Relaxed point defects in GaInSb2 (Pna21)

Each is one defect in a periodic cell, named by the atoms that it adds and removes. Nearby atoms may have rearranged, and its site needn't be the most stable one. Unless it was free, the lattice is the bulk crystal's, which may come from another functional.

One interstitial Ga atom (Ga13In12Sb24, charge +3), relaxed in r2SCAN:
49
Lattice="-7.73 0 7.3677 0 -8.9429 7.3677 7.73 8.9429 7.3677" pbc="T T T"
Sb 0.53 0.987 2.654
Ga -0.66 -1.144 3.679
Sb -0.611 -0.882 6.333
Sb -0.744 -5.745 6.496
Sb -4.566 1.188 6.489
Sb 3.179 1.201 6.543
Sb -0.569 3.306 6.496
Sb 3.38 5.506 6.484
In 0.389 -3.302 7.223
In -3.247 -1.145 7.384
Ga 0.683 1.167 7.389
Ga 4.508 3.309 7.411
Ga 2.655 -4.21 8.718
Sb -3.327 -5.539 10.012
Sb 0.539 1.046 10.023
Sb -3.273 3.343 10.066
Sb 4.378 3.419 10.054
Sb -7.123 -3.286 10.193
Sb -3.211 -1.244 10.221
Sb 4.589 -1.197 10.228
Sb 0.725 5.754 10.191
Sb 4.566 7.724 10.216
Sb 0.668 -3.272 10.283
Ga -4.592 -3.418 10.877
In -4.572 -7.871 11.022
In -0.7 -5.662 11.041
In 7.016 3.306 11.034
Ga 3.246 5.585 11.043
Ga -0.708 -1.029 11.057
In -4.619 1.03 11.105
In 3.166 1.09 11.087
In -0.485 3.414 11.117
Ga 3.341 -3.29 11.251
Sb -4.329 -3.447 13.641
Sb -0.535 -1.006 13.7
Sb 3.306 5.471 13.697
Sb -0.508 7.957 13.715
Sb 3.152 1.195 13.899
Sb -0.713 3.28 13.915
Ga -3.083 -5.704 14.607
In 0.71 -3.295 14.745
Ga 0.638 1.151 14.718
Ga 4.46 3.338 14.72
In 0.676 5.601 14.723
Ga -7.058 -7.79 14.751
In -3.149 -1.084 14.765
In 4.617 -1.046 14.766
Sb 0.529 1.017 17.368
Ga -0.619 -1.104 18.439

One interstitial Ga atom (Ga13In12Sb24, charge +1), relaxed in r2SCAN:
49
Lattice="-7.73 0 7.3677 0 -8.9429 7.3677 7.73 8.9429 7.3677" pbc="T T T"
Sb 0.548 1.003 2.648
Ga -0.638 -1.15 3.64
Sb -0.556 -1.022 6.294
Sb 3.272 5.516 6.347
Sb -0.711 -5.678 6.493
Sb -4.561 1.222 6.503
Sb 3.151 1.219 6.5
Sb -0.727 3.251 6.502
In 0.661 -3.351 7.324
In -3.174 -1.094 7.345
Ga 0.623 1.122 7.301
Ga 4.479 3.343 7.341
Sb -3.315 -5.479 10.006
Sb 0.603 0.892 9.953
Sb -3.311 3.435 10.014
Sb 4.407 3.454 9.997
Sb -7.029 -3.274 10.196
Sb 0.658 -3.308 10.16
Sb -3.164 -1.213 10.175
Sb 4.588 -1.204 10.178
Sb 0.707 5.658 10.213
Sb 4.552 7.748 10.206
In -4.524 -7.804 11.043
In -0.69 -5.632 11.04
Ga 3.173 -3.354 11.003
Ga -4.495 -3.348 11.028
Ga -0.648 -1.187 11.026
In -4.544 1.085 11.037
In 3.216 1.106 11.041
In -0.596 3.188 10.964
In 7.039 3.358 11.034
Ga 3.251 5.588 11.036
Ga -1.885 5.597 12.272
Sb -4.427 -3.441 13.687
Sb -0.564 -1.011 13.681
Sb 3.337 5.506 13.689
Sb -0.551 7.941 13.715
Sb 3.161 1.241 13.857
Sb -0.698 3.265 13.856
Ga -7.075 -7.765 14.733
Ga -3.254 -5.579 14.705
In 0.593 -3.354 14.742
In -3.201 -1.108 14.703
Ga 0.642 1.112 14.7
Ga 4.499 3.362 14.715
In 0.722 5.591 14.74
In 4.516 -1.062 14.76
Sb 0.578 1.074 17.346
Ga -0.574 -1.065 18.372

One interstitial In atom (Ga12In13Sb24, charge +1), relaxed in r2SCAN:
49
Lattice="-7.73 0 7.3677 0 -8.9429 7.3677 7.73 8.9429 7.3677" pbc="T T T"
Sb 0.55 1.014 2.65
Ga -0.637 -1.141 3.628
Sb -0.561 -1.018 6.279
Sb 3.216 5.516 6.363
Sb -0.714 -5.672 6.48
Sb -4.56 1.226 6.509
Sb 3.145 1.227 6.493
Sb -0.746 3.239 6.509
In 0.648 -3.344 7.313
In -3.173 -1.094 7.345
Ga 0.619 1.119 7.289
Ga 4.478 3.348 7.338
Sb 0.622 0.852 9.936
Sb -3.316 -5.475 10.008
Sb -3.309 3.441 10.011
Sb 4.408 3.456 9.995
Sb 0.63 -3.318 10.147
Sb -7.025 -3.267 10.198
Sb -3.168 -1.207 10.177
Sb 4.596 -1.193 10.166
Sb 0.718 5.661 10.215
Sb 4.553 7.755 10.208
In -0.561 3.143 10.947
Ga -4.494 -3.344 11.033
Ga 3.136 -3.34 10.995
Ga -0.655 -1.197 11.03
In -4.545 1.095 11.033
In 3.226 1.108 11.038
In 7.042 3.363 11.024
Ga 3.262 5.592 11.032
In -4.51 -7.797 11.055
In -0.699 -5.638 11.05
In -1.865 5.573 12.279
Sb -4.434 -3.436 13.69
Sb -0.573 -1.021 13.683
Sb 3.339 5.507 13.686
Sb -0.538 7.969 13.744
Sb 3.171 1.239 13.853
Sb -0.672 3.216 13.869
Ga -7.069 -7.74 14.74
Ga -3.266 -5.576 14.708
In -3.212 -1.096 14.698
Ga 0.666 1.074 14.708
Ga 4.5 3.365 14.717
In 0.727 5.583 14.744
In 0.553 -3.367 14.757
In 4.508 -1.068 14.764
Sb 0.604 1.089 17.344
Ga -0.55 -1.028 18.378

In in place of one Sb atom (Ga12In13Sb23, charge -1, atomic moments summing to 0.6 μB), relaxed in r2SCAN:
48
Lattice="-7.73 0 7.3677 0 -8.9429 7.3677 7.73 8.9429 7.3677" pbc="T T T"
Sb 0.581 1.006 2.621
Ga -0.62 -1.122 3.682
Sb -0.57 -0.994 6.346
Sb 3.333 5.43 6.36
Sb -0.701 -5.656 6.523
Sb -4.588 1.237 6.516
In 3.121 1.276 6.514
Sb -0.722 3.242 6.504
In 0.674 -3.32 7.367
In -3.187 -1.093 7.354
Ga 0.697 1.128 7.384
Ga 4.565 3.257 7.387
Sb -3.307 -5.494 10.033
Sb 0.504 1.005 10.05
Sb -3.33 3.424 9.992
Sb 4.426 3.45 10.042
Sb -7.023 -3.26 10.217
Sb 0.71 -3.257 10.212
Sb -3.168 -1.2 10.173
Sb 4.574 -1.234 10.226
Sb 0.707 5.654 10.201
Sb 4.58 7.724 10.187
In -0.645 -5.616 11.035
Ga -4.478 -3.337 11.037
In 3.166 1.097 11.037
Ga 3.242 5.584 11.048
In -4.529 -7.849 11.051
Ga 3.246 -3.383 11.064
Ga -0.657 -1.146 11.082
In -4.539 1.104 11.142
In -0.702 3.342 11.072
In 7.057 3.347 11.064
Sb -4.413 -3.393 13.699
Sb -0.553 -1.037 13.741
Sb 3.328 5.509 13.703
Sb -0.553 7.916 13.7
Sb 3.168 1.22 13.882
Sb -0.654 3.303 13.909
Ga -7.123 -7.802 14.716
Ga -3.239 -5.545 14.707
In 0.684 -3.4 14.732
In 4.53 -1.125 14.715
Ga 0.646 1.133 14.727
Ga 4.497 3.363 14.733
In -3.202 -1.026 14.766
In 0.711 5.614 14.755
Sb 0.556 1.016 17.397
Ga -0.621 -1.152 18.408

Sb in place of one Ga atom (Ga23In24Sb49, charge +2), relaxed in r2SCAN:
96
Lattice="-7.73 -8.9429 -7.3677 -7.73 8.9429 -7.3677 15.4601 0 -7.3677" pbc="T T T"
Sb 0.566 1.033 -19.241
Ga 3.259 -3.355 -18.406
Ga -0.652 -1.203 -18.401
In -4.561 1.105 -18.383
In 3.289 1.111 -18.38
Sb -8.261 -1.024 -15.76
Sb 3.318 -3.432 -15.745
Sb -0.553 -1.03 -15.743
Sb 3.313 5.491 -15.747
Sb -4.589 1.209 -15.558
Sb 3.141 1.21 -15.554
Sb -0.726 3.274 -15.551
Ga 4.396 -5.614 -14.692
In 0.677 -3.369 -14.714
In -10.86 -1.201 -14.689
In -3.195 -1.112 -14.723
In 4.548 -1.104 -14.704
Ga -7.107 1.128 -14.726
Ga 0.613 1.128 -14.73
Ga -3.255 3.35 -14.727
Ga 4.489 3.346 -14.721
In 0.678 5.594 -14.714
Sb 0.557 -7.917 -12.072
Sb -3.289 -5.492 -12.077
Sb -7.16 1.021 -12.068
Sb 0.561 1.025 -12.069
Sb 8.287 1.027 -12.073
Sb -3.303 3.434 -12.066
Sb 4.425 3.439 -12.062
Sb -11.02 3.458 -12.056
Sb 4.397 -5.508 -12.046
Sb -6.981 -3.258 -11.894
Sb 0.734 -3.265 -11.885
Sb 8.472 -3.247 -11.878
Sb -10.844 -1.227 -11.872
Sb -3.125 -1.208 -11.892
Sb 4.598 -1.205 -11.879
Sb 0.735 5.669 -11.884
Sb 8.472 5.654 -11.873
Sb 4.572 7.736 -11.868
In -8.402 -5.575 -11.134
Ga -4.464 -3.345 -11.062
Ga -0.61 -1.129 -11.053
In 10.91 1.107 -11.05
Ga -4.468 5.592 -11.064
Ga -0.599 7.81 -11.056
In -0.663 -5.582 -11.048
In 7.006 -5.497 -11.009
Ga 3.247 -3.334 -11.041
Ga 10.988 -3.34 -11.039
Ga -8.322 -1.129 -11.045
Ga 7.113 -1.115 -11.043
In -4.531 1.103 -11.042
In 3.189 1.108 -11.036
In -8.384 3.349 -11.04
In 7.046 3.343 -11.033
In -0.674 3.358 -11.041
Ga 3.247 5.582 -11.041
Sb -4.411 -3.43 -8.396
Sb 3.31 -3.444 -8.382
Sb -8.294 -1.013 -8.384
Sb -0.557 -1.033 -8.387
Sb 7.17 -1.029 -8.382
Sb -4.413 5.483 -8.399
Sb 3.313 5.5 -8.382
Sb -8.377 7.789 -8.425
Sb -4.406 -7.747 -8.26
Sb -8.55 -5.53 -8.261
Sb -0.712 -5.681 -8.213
Sb -4.595 1.204 -8.211
Sb 3.144 1.207 -8.201
Sb 10.834 1.207 -8.217
Sb -8.46 3.261 -8.209
Sb -0.726 3.268 -8.205
Sb 7.001 3.27 -8.203
Sb -7.096 -7.806 -7.354
In 0.682 -3.355 -7.361
In -3.183 -1.096 -7.363
In 4.539 -1.113 -7.364
Ga -7.107 1.13 -7.365
Ga 0.618 1.125 -7.397
Ga 8.32 1.127 -7.363
Ga -3.246 3.327 -7.375
Ga 4.482 3.346 -7.373
In 0.685 5.577 -7.362
Ga -3.209 -5.528 -7.338
In -7.006 -3.289 -7.329
In 12.179 -1.098 -7.312
In -7.01 5.518 -7.322
Sb 0.566 1.027 -4.721
Sb -3.322 3.438 -4.711
Sb 0.742 -3.281 -4.524
Sb -3.141 -1.206 -4.527
Sb 4.615 -1.224 -4.529
Ga -0.608 -1.132 -3.758
In 3.207 1.101 -3.767

Sb in place of one In atom (Ga24In23Sb49, charge +2), relaxed in r2SCAN:
96
Lattice="-7.73 -8.9429 -7.3677 -7.73 8.9429 -7.3677 15.4601 0 -7.3677" pbc="T T T"
Sb 0.515 1.043 -19.43
Ga 3.195 -3.373 -18.384
Ga -0.618 -1.17 -18.377
In -4.565 1.111 -18.402
Sb 3.186 1.106 -18.402
Sb 3.285 -3.455 -15.734
Sb -8.284 -1.03 -15.746
Sb -0.58 -1.048 -15.73
Sb 3.286 5.524 -15.732
Sb -4.605 1.212 -15.572
Sb 3.127 1.206 -15.513
Sb -0.753 3.293 -15.55
In -10.933 -1.091 -14.797
Ga 0.538 1.129 -14.75
Ga 4.507 3.401 -14.751
Ga 4.473 -5.609 -14.734
In 0.656 -3.378 -14.7
In 4.576 -1.17 -14.721
In -3.223 -1.108 -14.717
Ga -7.124 1.129 -14.744
Ga -3.282 3.352 -14.725
In 0.655 5.606 -14.701
Sb 0.542 -7.909 -12.067
Sb -3.323 -5.49 -12.064
Sb 4.421 -5.517 -12.07
Sb -7.146 1.033 -12.08
Sb 0.565 1.028 -12.082
Sb 8.292 1.033 -12.062
Sb -3.306 3.444 -12.063
Sb 4.409 3.433 -12.081
Sb -11.018 3.479 -12.073
Sb -7.028 -3.262 -11.893
Sb 0.733 -3.279 -11.874
Sb 8.445 -3.243 -11.898
Sb -10.854 -1.251 -11.915
Sb -3.135 -1.209 -11.887
Sb 4.587 -1.197 -11.885
Sb 0.734 5.689 -11.877
Sb 8.437 5.662 -11.896
Sb 4.605 7.76 -11.893
Ga -0.612 -1.135 -11.061
In -0.672 3.369 -11.051
Ga -4.488 5.593 -11.052
Ga 3.257 5.604 -11.055
In -8.406 -5.589 -11.035
In -0.694 -5.58 -11.036
In 7.032 -5.508 -10.997
Ga 3.255 -3.35 -11.048
Ga -4.493 -3.335 -11.047
Ga 10.933 -3.316 -11.012
Ga -8.309 -1.09 -11.024
Ga 7.107 -1.108 -11.042
In -4.519 1.11 -11.031
In 3.18 1.111 -11.021
In 10.916 1.111 -11.036
In -8.351 3.339 -11.011
In 7.036 3.346 -11.036
Ga -0.623 7.82 -11.047
Sb -4.425 -3.43 -8.376
Sb 3.299 -3.435 -8.383
Sb -8.27 -1.019 -8.371
Sb -0.558 -1.02 -8.396
Sb 7.161 -1.016 -8.38
Sb -4.427 5.496 -8.383
Sb 3.3 5.501 -8.389
Sb -4.602 -7.73 -8.24
Sb -8.467 -5.674 -8.194
Sb -0.732 -5.672 -8.194
Sb -4.594 1.212 -8.197
Sb 3.129 1.212 -8.192
Sb 10.853 1.212 -8.206
Sb -8.442 3.269 -8.193
Sb -0.734 3.264 -8.215
Sb 6.982 3.266 -8.203
Ga -7.101 -7.809 -7.404
Ga -3.265 -5.611 -7.413
In -7.052 -3.369 -7.36
In 0.668 -3.348 -7.366
In -3.18 -1.099 -7.36
In 4.531 -1.107 -7.352
In 12.265 -1.085 -7.356
Ga -7.104 1.132 -7.35
Ga 0.604 1.13 -7.374
Ga 8.333 1.135 -7.365
Ga -3.248 3.347 -7.367
Ga 4.465 3.352 -7.361
In -7.051 5.6 -7.36
In 0.669 5.572 -7.365
Sb 0.54 1.025 -4.707
Sb -3.3 3.459 -4.699
Sb 0.714 -3.264 -4.527
Sb -3.131 -1.22 -4.525
Sb 4.589 -1.215 -4.519
Ga -0.617 -1.126 -3.677
In 3.18 1.106 -3.717
Sb -0.566 -1.022 -1.008

Ga in place of one Sb atom (Ga25In24Sb47, charge -2), relaxed in r2SCAN:
96
Lattice="-7.73 -8.9429 -7.3677 -7.73 8.9429 -7.3677 15.4601 0 -7.3677" pbc="T T T"
Sb 0.619 1.035 -19.434
Ga 3.266 -3.322 -18.404
Ga -0.595 -1.1 -18.412
In -4.519 1.117 -18.41
In 3.185 1.127 -18.151
Sb -8.283 -1.017 -15.755
Sb -4.42 -3.43 -15.745
Sb 3.349 -3.4 -15.737
Sb -0.524 -0.977 -15.743
Sb 3.342 5.487 -15.745
Sb -4.577 1.218 -15.567
Sb -0.71 3.247 -15.56
Ga 3.129 1.253 -15.544
In 0.699 -3.33 -14.752
In 4.395 -0.894 -14.797
Ga 0.823 1.16 -14.801
Ga 4.383 3.188 -14.805
In 0.697 5.576 -14.752
Ga 4.476 -5.573 -14.743
In -10.91 -1.102 -14.697
In -3.151 -1.103 -14.738
Ga -7.101 1.134 -14.73
Ga -3.225 3.368 -14.746
Sb 0.572 -7.908 -12.069
Sb -3.298 -5.496 -12.065
Sb 4.441 -5.489 -12.068
Sb -7.173 1.034 -12.061
Sb 0.574 1.029 -12.106
Sb 8.285 1.036 -12.076
Sb -11.063 3.411 -12.06
Sb -3.29 3.446 -12.07
Sb 4.433 3.451 -12.104
Sb -6.995 -3.255 -11.887
Sb 0.747 -3.253 -11.9
Sb 8.472 -3.261 -11.884
Sb -10.88 -1.159 -11.875
Sb -3.117 -1.2 -11.894
Sb 4.611 -1.205 -11.935
Sb 0.748 5.673 -11.9
Sb 8.47 5.687 -11.883
Sb 4.609 7.739 -11.89
Ga -4.471 -3.334 -11.05
Ga 3.275 -3.319 -11.057
Ga -0.59 -1.104 -11.053
Ga 7.108 -1.126 -11.054
In 3.207 1.111 -11.065
Ga -4.47 5.598 -11.052
Ga 3.273 5.586 -11.05
Ga -0.596 7.812 -11.056
In -8.405 -5.571 -11.039
In -0.658 -5.567 -11.044
In 7.077 -5.594 -11.032
Ga 10.998 -3.35 -11.043
Ga -8.358 -1.125 -11.032
In -4.536 1.114 -11.043
In 10.917 1.116 -11.044
In -0.647 3.345 -11.049
In -8.433 3.365 -11.027
In 7.041 3.374 -11.045
Sb -4.419 -3.437 -8.384
Sb 3.302 -3.43 -8.385
Sb -8.345 -1.027 -8.364
Sb -0.56 -1.017 -8.381
Sb 7.181 -1.021 -8.383
Sb -4.413 5.517 -8.384
Sb -4.586 -7.725 -8.196
Sb -8.451 -5.663 -8.201
Sb -0.721 -5.671 -8.207
Sb -4.603 1.215 -8.205
Sb 3.145 1.22 -8.215
Sb 10.874 1.221 -8.204
Sb -8.491 3.285 -8.189
Sb -0.725 3.271 -8.208
Sb 7.014 3.286 -8.202
Ga -7.117 -7.807 -7.352
In -7.061 -3.326 -7.358
In 0.676 -3.348 -7.352
In -3.193 -1.098 -7.356
In 4.544 -1.097 -7.365
In 12.262 -1.111 -7.364
Ga -7.142 1.132 -7.39
Ga 0.626 1.134 -7.367
Ga 8.348 1.139 -7.372
Ga -3.251 3.352 -7.369
Ga 4.489 3.355 -7.367
In -7.054 5.572 -7.357
In 0.678 5.59 -7.353
Ga -3.242 -5.582 -7.345
Sb 0.567 1.035 -4.698
Sb -3.309 3.452 -4.7
Sb 0.732 -3.271 -4.516
Sb -3.13 -1.198 -4.523
Sb 4.606 -1.202 -4.526
Ga -0.609 -1.125 -3.678
In 3.198 1.113 -3.661
Sb -0.551 -1.021 -1.011

In in place of one Sb atom (Ga24In25Sb47, charge -2), relaxed in r2SCAN:
96
Lattice="-7.73 -8.9429 -7.3677 -7.73 8.9429 -7.3677 15.4601 0 -7.3677" pbc="T T T"
Sb 0.593 1.033 -19.461
Ga 3.27 -3.329 -18.4
Ga -0.596 -1.099 -18.406
In -4.516 1.118 -18.401
In 3.188 1.112 -18.28
Sb -8.263 -1.013 -15.76
Sb -4.436 -3.442 -15.729
Sb 3.348 -3.435 -15.735
Sb -0.563 -0.995 -15.735
Sb 3.354 5.517 -15.734
Sb -4.576 1.22 -15.559
Sb -0.749 3.266 -15.555
In 3.134 1.244 -15.544
Ga 0.695 1.159 -14.756
Ga 4.464 3.286 -14.754
Ga 4.474 -5.592 -14.737
In 0.703 -3.323 -14.741
In -10.886 -1.106 -14.714
In -3.178 -1.116 -14.727
In 4.467 -1.007 -14.747
Ga -7.095 1.135 -14.723
Ga -3.251 3.384 -14.737
In 0.707 5.566 -14.74
Sb 0.578 -7.909 -12.064
Sb -3.295 -5.501 -12.06
Sb 4.442 -5.491 -12.063
Sb -7.174 1.033 -12.053
Sb 0.549 1.029 -12.073
Sb 8.284 1.034 -12.063
Sb -11.048 3.424 -12.081
Sb -3.294 3.443 -12.063
Sb 4.452 3.47 -12.066
Sb -6.993 -3.258 -11.88
Sb 8.48 -3.267 -11.872
Sb 0.748 -3.247 -11.891
Sb -10.861 -1.188 -11.899
Sb -3.12 -1.2 -11.887
Sb 4.625 -1.224 -11.893
Sb 0.752 5.666 -11.89
Sb 8.475 5.69 -11.874
Sb 4.609 7.741 -11.88
Ga -4.469 -3.337 -11.051
In 3.207 1.111 -11.08
Ga -4.469 5.598 -11.053
Ga -0.59 7.809 -11.059
In -8.406 -5.572 -11.037
In -0.654 -5.567 -11.046
In 7.077 -5.597 -11.026
Ga 11.006 -3.355 -11.033
Ga 3.27 -3.33 -11.041
Ga -8.351 -1.129 -11.024
Ga -0.6 -1.111 -11.029
Ga 7.122 -1.132 -11.032
In -4.539 1.112 -11.035
In 10.917 1.11 -11.039
In -8.432 3.364 -11.017
In -0.657 3.351 -11.026
In 7.057 3.377 -11.021
Ga 3.272 5.594 -11.028
Sb -4.402 -3.44 -8.389
Sb 3.284 -3.42 -8.374
Sb -8.305 -1.046 -8.358
Sb -0.564 -1.016 -8.362
Sb 7.191 -1.026 -8.365
Sb -4.385 5.518 -8.39
Sb -4.58 -7.727 -8.186
Sb -8.454 -5.656 -8.202
Sb -0.71 -5.675 -8.212
Sb -4.604 1.21 -8.198
Sb 3.148 1.217 -8.224
Sb 10.871 1.216 -8.201
Sb -8.441 3.309 -8.178
Sb -0.73 3.267 -8.19
Sb 7.019 3.287 -8.183
Ga -7.124 -7.804 -7.373
Ga -3.225 -5.578 -7.36
In 4.548 -1.096 -7.363
In 12.27 -1.093 -7.353
Ga -7.136 1.13 -7.376
Ga 0.633 1.134 -7.36
Ga 8.35 1.138 -7.362
Ga -3.253 3.344 -7.361
Ga 4.489 3.348 -7.363
In -7.032 -3.342 -7.347
In 0.665 -3.349 -7.34
In -3.195 -1.099 -7.347
In -7.012 5.59 -7.349
In 0.668 5.586 -7.343
Sb 0.571 1.033 -4.69
Sb -3.31 3.445 -4.695
Sb 0.733 -3.274 -4.509
Sb -3.129 -1.203 -4.516
Sb 4.61 -1.202 -4.524
Ga -0.608 -1.128 -3.676
In 3.201 1.11 -3.652
Sb -0.547 -1.026 -1.012
